Relaxed structures: amorphous Ge48As11Te27Se14

A learned potential made each cell by melting and quenching, and DFT then relaxed it at 0 K.

A cell of the glass, with its volume free (As10Ge47Se14Te27), relaxed in r2SCAN+rVV10:
98
Lattice="13.9419 0 0 0 13.9419 0 0 0 13.9419" pbc="T T T"
Te 2.719 5.706 0.049
As 7.529 10.786 0.029
Ge 8.465 7.06 0.065
Te 11.416 13.491 0.126
Ge 5.481 2.144 0.187
Ge 13.179 10.203 0.414
Se 4.939 13.77 0.483
Te 9.146 2.044 0.672
As 10.846 9.522 0.753
Ge 5.214 8.422 0.953
Te 1.412 13.693 1.213
Te 10.283 5.71 1.349
Te 13.55 3.455 1.458
As 7.587 8.818 1.536
Ge 4.93 5.966 1.604
Ge 7.035 3.17 1.961
Se 3.932 10.141 2.038
Te 8.101 12.276 2.093
Ge 13.021 0.41 2.504
Ge 3.78 0.092 2.696
Ge 10.304 10.976 2.667
Te 3.527 2.876 2.855
Te 0.183 10.144 2.92
Ge 12.372 12.092 3.515
As 6.717 1.187 3.577
Te 1.844 6.622 3.746
Ge 13.118 7.581 3.727
Se 10.617 1.136 3.864
Ge 1.016 3.631 4.118
Ge 5.199 10.728 4.104
Se 9.899 9.221 4.251
Se 12.348 4.435 4.668
Ge 8.628 2.03 4.805
Ge 5.302 2.752 4.832
Te 8.631 4.618 4.78
Te 0.463 0.938 4.998
Te 5.387 8.072 5.176
Te 2.801 11.411 5.402
Ge 12.127 2.098 5.477
Se 8.178 12.074 5.647
Ge 6.248 4.787 5.969
Ge 2.858 7.54 6.002
Te 12.314 11.965 6.132
Se 12.887 7.965 6.183
Ge 10.069 10.642 6.171
Te 3.667 1.547 6.481
Ge 1.39 4.348 6.626
Ge 13.193 5.643 6.696
Se 8.917 7.389 6.811
As 8.731 1.708 7.228
Ge 1.771 9.489 7.277
Se 3.267 5.607 7.455
Ge 6.655 8.027 7.552
Ge 11.163 2.089 7.745
Ge 3.963 11.995 7.701
Ge 8.191 13.293 7.674
Ge 6.848 3.213 7.873
Ge 11.534 4.508 8.218
Ge 9.743 9.376 8.313
Se 0.542 2.881 8.354
Ge 9.49 5.805 8.562
Se 3.955 9.766 8.636
Ge 5.898 13.351 8.575
As 5.036 1.698 8.701
As 7.341 10.034 8.81
Te 1.982 13.204 8.991
Se 9.822 12.407 9.147
Ge 11.679 0.184 9.411
As 5.925 6.552 9.468
Te 1.007 7.217 9.619
Ge 7.602 4.72 9.722
Ge 1.558 10.614 9.985
Ge 10.68 7.389 10.177
Ge 0.621 4.022 10.566
Te 3.42 3.744 10.733
Ge 6.91 8.475 10.71
Te 12.711 10.929 10.684
Te 11.594 4.817 10.865
Ge 12.94 8.303 10.946
Te 9.874 1.548 10.961
Te 5.716 12.426 10.975
Ge 3.416 6.556 11.25
Te 0.103 1.293 11.522
Ge 3.255 13.504 11.567
Se 6.526 1.957 11.896
As 9.09 8.291 11.93
Ge 8.275 3.771 12.152
Te 4.838 9.159 12.278
Se 2.304 11.28 12.386
Ge 8.212 0.205 12.759
As 9.739 10.622 12.791
Ge 13.831 12.221 12.895
Ge 11.726 2.058 12.995
Te 6.398 5.643 13.196
Ge 3.358 3.246 13.301
Te 13.836 7.806 13.408
Ge 12.335 5.24 13.633
Ge 1.218 2.043 13.806

A cell of the glass, with its volume free (As12Ge49Se14Te27), relaxed in r2SCAN+rVV10:
102
Lattice="14.0916 0 0 0 14.0916 0 0 0 14.0916" pbc="T T T"
Te 13.579 7.642 0.001
Se 9.576 7.31 0.124
Se 3.035 7.739 0.522
Ge 11.534 6.085 0.618
Ge 6.138 11.256 0.625
Se 6.5 8.801 0.961
Te 7.796 0.17 1.051
Te 3.429 0.976 1.194
Te 8.238 4.404 1.153
Ge 2.432 10.018 1.255
Te 10.758 10.715 1.383
Te 0.946 4.429 1.465
Ge 13.606 10.107 1.519
Ge 13.868 2.124 1.575
Se 4.67 4.944 1.906
Ge 10.803 13.374 2.039
Ge 7.158 2.294 2.363
Se 11.592 2.516 2.35
Ge 4.733 7.748 2.505
As 1.287 0.397 2.643
Ge 4.714 2.708 2.702
Ge 11.403 4.948 2.892
Ge 5.835 11.555 3.131
Ge 13.764 5.16 3.649
As 10.312 7.505 3.711
Te 3.711 10.087 3.699
Ge 8.897 5.111 3.804
Ge 0.029 11.65 3.84
Se 12.606 13.551 3.817
Te 0.456 7.655 3.925
Ge 10.468 9.863 3.866
As 8.151 10.85 4.338
Se 5.266 13.485 4.489
Ge 1.715 1.682 4.705
Te 8.379 2.389 4.685
Te 6.569 6.984 5.035
Ge 4.032 2.63 5.077
Ge 0.264 3.533 5.435
Te 3.366 5.205 5.483
As 12.363 10.706 5.462
As 8.64 12.88 5.673
Ge 1.747 12.194 5.933
Ge 7.332 9.245 5.997
Te 11.998 2.711 6.156
Te 11 7.167 6.204
Ge 6.204 1.874 6.366
Ge 4.3 12.333 6.413
Ge 0.579 7.925 6.562
Ge 10.959 12.396 6.611
As 1.128 0.365 6.678
Ge 12.726 0.292 6.774
Se 2.868 8.488 7.028
Ge 1.706 4.251 7.345
Ge 8.625 4.903 7.372
Ge 5.246 6.166 7.384
Ge 5.942 10.724 7.401
Ge 9.163 8.572 7.465
As 13.167 9.642 7.563
Se 6.328 3.888 7.889
As 7.741 12.409 8.003
As 0.851 11.305 8.132
Te 13.979 6.037 8.194
Te 4.94 13.989 8.377
Ge 2.504 2.075 8.57
Te 9.998 10.868 8.721
Te 7.852 6.942 9.032
Ge 2.647 9.787 9.024
Ge 12.902 0.504 9.225
Te 10.514 4.006 9.261
As 5.073 10.031 9.607
Ge 8.057 0.996 9.755
Te 0.178 2.671 9.939
Ge 14.013 12.554 10.185
Ge 3.979 5.43 10.314
Te 10.746 1.324 10.564
Te 4.332 2.703 10.567
Se 11.27 7.622 10.573
Ge 4.912 12.368 10.648
Ge 13.655 6.856 11.243
Te 1.508 8.937 11.243
Te 2.129 13.459 11.266
Ge 9.759 5.633 11.399
As 7.146 13.307 11.374
Te 8.093 9.574 11.544
Ge 13.062 10.655 11.642
Se 1.944 5.265 11.701
Te 7.893 2.8 11.843
Te 10.853 12.681 11.904
Ge 1.167 1.61 12.208
Te 5.82 6.037 12.297
Ge 10.578 8.955 12.597
Ge 2.946 3.35 12.797
Se 11.589 4.469 12.88
Ge 6.193 0.989 13.01
Ge 4.848 8.562 13.028
Ge 8.324 11.771 12.99
As 13.142 1.529 13.428
Se 14.085 11.78 13.748
Ge 10.06 2.635 13.942
Ge 5.345 3.903 13.863
Se 3.854 11.414 13.914
Ge 12.278 13.42 14.033

A cell of the glass, with its volume free (As10Ge47Se14Te27), relaxed in r2SCAN+rVV10:
98
Lattice="13.9818 0 0 0 13.9818 0 0 0 13.9818" pbc="T T T"
Te 9.744 12.846 0.206
Ge 1.123 2.417 0.606
Te 8.464 2.387 0.725
Ge 2.065 7.872 0.668
Ge 13.759 9.976 0.676
Te 12.423 2.115 0.825
Ge 9.109 10.094 0.82
Ge 5.532 12.5 0.939
Ge 2.082 0.105 1.071
Ge 7.421 6.133 1.481
Te -0.001 12.537 1.634
Ge 4.337 2.652 1.729
Ge 6.131 8.38 1.75
Ge 6.622 3.726 2.103
Ge 2.334 4.121 2.095
Te 9.906 5.527 2.27
Te 11.493 9.868 2.342
Te 13.926 6.064 2.579
Ge 3.787 8.213 2.641
Te 7.354 10.5 2.744
Te 3.885 0.355 3.179
Ge 13.157 3.483 3.244
Ge 11.706 7.326 3.173
Se 8.808 13.233 3.726
Se 3.692 10.31 3.9
Ge 9.538 1.67 4.046
As 1.451 3.338 4.316
Te 3.946 6.186 4.265
Ge 1.053 12.536 4.284
Te 7.394 3.331 4.602
Se 7.739 7.453 4.565
Se 12.886 0.082 4.682
Se 0 10.369 5.035
Ge 9.212 5.527 5.173
Ge 11.728 11.791 5.241
Ge 2.676 1.477 5.37
Te 11.731 3.585 5.472
Se 11.615 7.524 5.59
Ge 8.192 12.879 5.977
Ge 1.648 5.127 6.125
Ge 13.122 5.684 6.246
Ge 3.788 9.741 6.24
As 5.767 13.13 6.154
Se 4.387 2.643 6.528
Se 9.03 10.675 6.504
Ge 4.457 7.356 6.552
Ge 6.901 7.463 6.771
Te 9.515 1.034 6.899
Ge 1.421 10.177 7.002
Ge 13.177 0.344 7.09
Te 1.809 13.667 7.154
Ge 5.336 11.205 7.557
Ge 5.724 1.007 7.778
Ge 7.587 2.729 7.818
Se 0.934 7.956 7.835
Ge 7.285 9.67 7.794
Te 11.823 12.292 7.947
As 8.07 5.692 7.968
Te 1.303 3.372 8.294
Ge 3.119 6.326 8.417
Ge 12.824 5.775 8.746
Ge 13.011 2.269 8.766
As 11.217 3.94 9.112
Te 11.497 8.187 9.089
Te 0.625 11.273 9.309
Ge 9.101 7.065 9.692
Se 4.036 8.427 9.776
Te 4.304 11.919 9.81
Te 4.764 4.506 9.898
As 4.698 0.502 10.007
Ge 1.703 8.988 9.971
Ge 10.105 0.921 10.053
Se 7.834 9.109 10.077
Te 8.522 12.73 10.053
Te 8.039 2.682 10.558
Ge 0.575 5.669 10.615
Te 13.436 0.77 10.859
Ge 6.888 0.415 11.345
Ge 5.603 6.878 11.443
Ge 2.699 4.563 11.512
Ge 11.275 3.879 11.562
Ge 12.409 8.557 11.556
As 0.717 7.797 11.844
Ge 9.749 5.937 11.892
Ge 9.364 10.994 12.192
Ge 11.273 1.424 12.306
As 2.198 2.289 12.327
Te 12.589 11.022 12.389
Se 13.338 4.728 12.458
Te 6.539 11.179 12.695
Se 7.612 5.657 13.015
Se 10.928 7.605 13.16
As 4.43 1.889 13.308
As 5.524 8.881 13.325
As 3.698 13.486 13.332
Te 3.902 5.944 13.537
Te 3.175 10.042 13.463
Ge 7.348 0.084 13.951

A cell of the glass, with its volume free (As12Ge49Se14Te27), relaxed in r2SCAN+rVV10:
102
Lattice="14.1587 0 0 0 14.1587 0 0 0 14.1587" pbc="T T T"
Se 5.477 13.579 0.046
Te 10.616 11.633 0.232
Ge 2.878 2.228 0.395
Ge 2.764 13.808 0.384
Ge 9.488 3.871 0.451
Ge 0.543 6.461 0.888
Te 9.415 7.434 0.893
Se 14.134 13.585 0.885
Te 13.249 8.863 1.127
Ge 9.201 13.927 1.156
Ge 8.489 10.086 1.644
Ge 4.975 7.432 1.796
Te 7.409 2.405 1.858
Ge 3.562 10.906 1.868
Ge 3.177 4.024 2.126
Ge 5.798 9.758 2.058
Ge 13.938 2.129 2.177
Te 11.884 3.913 2.372
Ge 11.792 11.804 2.652
Te 2.54 6.983 2.755
Ge 11.434 7.827 2.914
Ge 0.153 12.087 2.92
Te 3.493 13.37 2.909
As 10.883 0.026 3.134
As 1.609 9.864 3.076
Ge 5.423 3.804 3.224
Te 7.256 12.417 3.407
Te 6.552 6.125 3.455
Se 10.591 10.032 3.766
Te 1.54 3.349 4.066
Ge 11.567 2.398 4.551
Ge 9.206 13.423 4.705
Se 4.957 9.56 4.799
As 9.122 3.077 4.891
Te 13.644 7.552 5.019
Te 13.979 13.657 5.085
Ge 2.147 0.856 5.174
Ge 2.632 10.009 5.314
Ge 12.097 5.458 5.608
Te 5.418 2.842 5.667
Te 8.835 7.81 5.845
Ge 6.104 11.5 5.762
Ge 4.438 13.725 6.092
As 8.499 1.057 6.198
Se 10.118 11.709 6.407
Ge 1.567 8.11 6.541
Se 13.41 3.826 6.844
Ge 6.292 7.274 6.821
Ge 2.725 11.969 6.84
Ge 8.11 10.204 6.888
Ge 6.611 4.767 7.023
Te 2.889 5.958 7.046
As 9.068 4.224 7.098
As 10.78 0.931 7.228
Ge 10.467 6.31 7.456
Te 2.224 1.573 7.884
As 13.331 10.38 7.877
Ge 0.68 5.156 8.228
Te 4.555 10.76 8.448
Ge 0.832 12.126 8.447
Ge 9.898 13.142 8.362
Ge 5.34 13.271 8.466
As 0.097 0.343 8.823
Ge 9.754 2.495 8.767
As 0.874 8.848 8.813
Ge 7.016 6.819 9.223
As 13.458 7.001 9.214
Se 5.981 4.614 9.324
Se 8.157 10.252 9.268
Ge 7.671 13.594 9.266
Ge 9.495 6.948 9.721
As 7.652 1.844 9.863
Ge 11.991 10.404 9.985
Se 11.369 12.742 10.173
Te 11.674 3.255 10.26
Se 4.454 0.266 10.379
Te 1.353 3.873 10.418
Te 5.341 8.181 10.738
Ge 9.854 9.186 10.818
Ge 1.716 11.807 10.774
Ge 10.207 5.149 11.251
Ge 0.172 6.046 11.335
Te 0.883 0.159 11.365
Se 7.827 12.816 11.621
Ge 3.779 10.71 11.935
Ge 5.318 12.761 11.911
Ge 4.041 6.044 11.975
Te 13.788 10.545 11.968
Ge 8.275 1.137 12.125
Se 8.266 4.396 12.353
Te 4.488 2.948 12.608
Te 1.824 7.566 12.823
Ge 7.276 7.938 12.805
Ge 12.831 13.064 12.923
Te 12.192 5.722 13.021
Ge 11.311 8.387 13.355
Te 10.55 1.419 13.519
Ge 6.391 1.593 13.718
Se 6.676 10.132 13.794
Te 0.532 3.086 13.883
As 2.459 11.385 13.915
Se 5.652 6.225 13.985

A cell of the glass, with its volume free (As10Ge47Se14Te27), relaxed in r2SCAN+rVV10:
98
Lattice="14.0058 0 0 0 14.0058 0 0 0 14.0058" pbc="T T T"
Ge 7.013 4.491 0.342
Te 6.68 10.818 0.394
Te 1.504 6.196 0.459
Ge 8.468 13.166 0.501
Se 1.154 2.183 0.591
Se 10.186 1.524 0.731
Te 2.622 9.766 0.674
Te 5.749 6.905 0.751
Ge 6.191 1.81 0.997
Ge 12.979 5.537 0.978
As 4.11 13.999 1.212
As 11.477 7.45 1.492
Ge 4.449 11.582 1.473
Ge 12.101 13.955 1.466
Te 10.5 11.652 1.587
Se 8.933 5.252 2.129
Se 5.116 3.455 2.513
Ge 1.444 3.27 2.733
Te 12.724 3.603 2.811
Ge 7.263 6.882 2.817
Ge 1.211 9.457 2.916
Te 7.334 0.22 3.03
Ge 9.52 1.693 3.037
As 8.524 9.004 2.971
Ge 12.956 8.286 3.329
Te 0.394 11.843 3.535
Ge 3.814 0.587 3.657
Ge 2.922 5.171 3.736
Ge 4.702 10.762 3.786
Se 1.472 1.203 4.082
Ge 9.364 3.969 4.187
Ge 10.266 12.007 4.202
Te 11.485 0.371 4.323
As 6.929 10.054 4.575
Ge 5.427 2.382 4.658
Te 3.126 8.874 4.655
Ge 11.631 9.958 4.696
Se 9.857 8.21 4.842
Ge 12.688 6.435 5.038
Te 6.132 6.315 5.111
Ge 11.683 4.158 5.318
Ge 0.976 5.567 5.323
Te 4.095 12.657 5.457
Ge 7.324 3.946 5.621
Ge 8.12 12.003 5.567
Se 3.678 3.773 5.727
Ge 6.697 0.085 6.134
Ge 1.115 11.257 6.153
Ge 2.088 1.948 6.509
Se 0.331 3.644 6.726
Ge 7.296 8.526 6.671
Te 9.162 1.332 6.785
As 12.922 10.018 6.807
Se 1.652 7.256 6.93
Te 13.788 13.508 7.073
Ge 13.298 7.612 7.169
Te 9.086 10.865 7.731
Te 5.012 9.421 7.751
Ge 7.38 4.317 8.125
Se 6.009 13.172 8.405
Te 8.573 6.684 8.615
Ge 12.874 2.043 8.756
Te 11.48 4.341 9.039
As 5.008 4.493 8.964
As 8.695 2.443 9.096
Ge 12.569 11.09 9.094
Ge 2.762 11.838 9.057
Ge 6.775 10.896 9.172
As 4.548 2.104 9.28
Ge 13.079 6.367 9.401
Ge 1.032 13.65 9.424
Se 0.883 10.13 9.455
Ge 6.746 1.091 9.738
Se 11.232 9.147 9.889
Se 1.095 1.961 10.041
Te 1.502 5.551 9.998
Te 11.295 0.953 10.743
Ge 12.988 13.065 10.706
Ge 5.714 5.176 11.217
Ge 9.199 6.366 11.171
Ge 11.719 6.453 11.512
Te 4.701 7.616 11.584
Ge 2.047 7.527 11.699
Te 3.511 11.871 11.729
Ge 4.317 1.403 11.759
Ge 6.528 11.87 11.789
As 7.973 4.401 11.934
Te 9.442 12.154 11.939
Ge 10.206 9.68 11.973
As 6.653 0.481 12.092
Ge 1.249 10.321 12.188
Se 8.349 8.283 12.356
Ge 1.217 3.999 12.741
Te 4.255 3.781 12.936
Te 12.145 4.214 12.855
Ge 2.425 0.18 13.141
Te 13.412 12.251 13.112
Te 12.367 8.571 13.254

A cell of the glass, with its volume free (As12Ge49Se14Te27), relaxed in r2SCAN+rVV10:
102
Lattice="14.2476 0 0 0 14.2476 0 0 0 14.2476" pbc="T T T"
Ge 8.669 10.485 0.112
Te 1.676 1.114 0.253
Te 12.725 4.342 0.324
Te 9.015 7.735 0.476
Te 2.25 5.18 0.572
Ge 4.929 10.813 0.851
Se 5.602 0.28 1.143
Se 6.198 4.452 1.119
Ge 0.627 3.284 1.303
Te 4.857 8.029 1.423
Se 12.427 9.953 1.586
Ge 3.747 1.491 1.92
Ge 10.731 2.302 1.912
Ge 4.072 3.985 2.04
Ge 13.213 6.325 2.129
Ge 11.145 7.924 2.139
Te 13.019 13.73 2.092
Ge 0.566 8.567 2.299
Se 2.709 12.23 2.26
Te 7.183 11.172 2.37
Ge 7.433 8.324 2.696
Te 9.732 4.659 2.778
Ge 7.168 5.632 2.982
Ge 10.649 12.457 2.955
Te 9.046 0.542 3.239
Ge 2.925 7.305 3.195
Ge 12.617 1.719 3.481
Ge 1.314 10.736 3.492
As 0.534 2.928 3.734
Ge 3.106 14.097 3.717
Se 9.889 8.691 4.082
As 3.446 4.996 4.172
As 14.03 5.232 4.323
Ge 13.931 12.422 4.254
Se 6.158 2.351 4.521
As 13.571 8.144 4.799
Ge 5.797 4.675 4.874
Ge 11.782 9.718 5.2
Ge 10.021 4.031 5.306
Ge 3.695 8.423 5.308
As 11.749 12.18 5.315
Te 5.024 13.196 5.291
Te 1.203 14.24 5.575
As 11.89 0.845 5.706
Ge 9.522 1.567 5.674
As 2.389 10.504 5.69
Ge 12.372 4.545 6.035
Te 6.135 8.94 6.07
Te 8.368 12.173 6.189
Te 8.961 6.114 6.482
Ge 0.762 8.896 6.571
Ge 5.452 1.293 6.676
As 2.359 7.009 6.885
Ge 2.997 12.582 7.12
Ge 7.808 0.349 7.165
As 12.928 2.481 7.217
Ge 6.495 5.269 7.194
Te 11.076 9.307 7.794
Ge 1.553 3.507 7.871
Te 12.747 6.166 8.234
Ge 5.786 7.441 8.174
Ge 13.608 9.956 8.291
Ge 9.651 11.52 8.361
Se 13.847 12.312 8.532
As 10.929 2.454 8.73
Se 7.303 3.552 8.676
Ge 9.51 4.544 8.668
Se 1.626 1.321 9.105
As 3.447 7.253 9.082
Ge 3.868 0.276 9.197
Te 3.749 4.569 9.158
Ge 10.854 13.552 9.353
Te 4.344 10.673 9.495
Te 8.27 0.131 9.733
Ge 0.011 4.476 9.68
Se 7.564 7.879 9.726
Ge 10.354 6.53 9.937
Ge 8.118 10.306 9.906
Se 0.325 9.246 10.345
Ge 12.226 3.404 10.635
Ge 2.918 12.599 10.649
Ge 0.601 11.619 10.652
Ge 6.339 11.696 11.038
Se 0.787 5.992 11.377
Te 4.83 1.756 11.462
Te 10.133 9.875 11.61
Ge 10.875 12.412 11.675
Ge 2.171 2.105 11.786
Ge 2.768 4.635 11.858
As 11.034 5.103 11.959
Te 12.683 1.413 12.303
Se 4.82 5.874 12.263
Te 9.001 3.577 12.566
Te 13.306 12.04 12.832
Ge 4.007 8.086 12.862
Te 6.434 9.708 12.941
Ge 5.51 13.786 12.943
Se 3.296 12.67 12.989
Ge 13.044 9.316 13.402
Ge 10.421 1.637 13.664
Te 9.455 13.356 13.761
Te 1.471 9.216 13.859
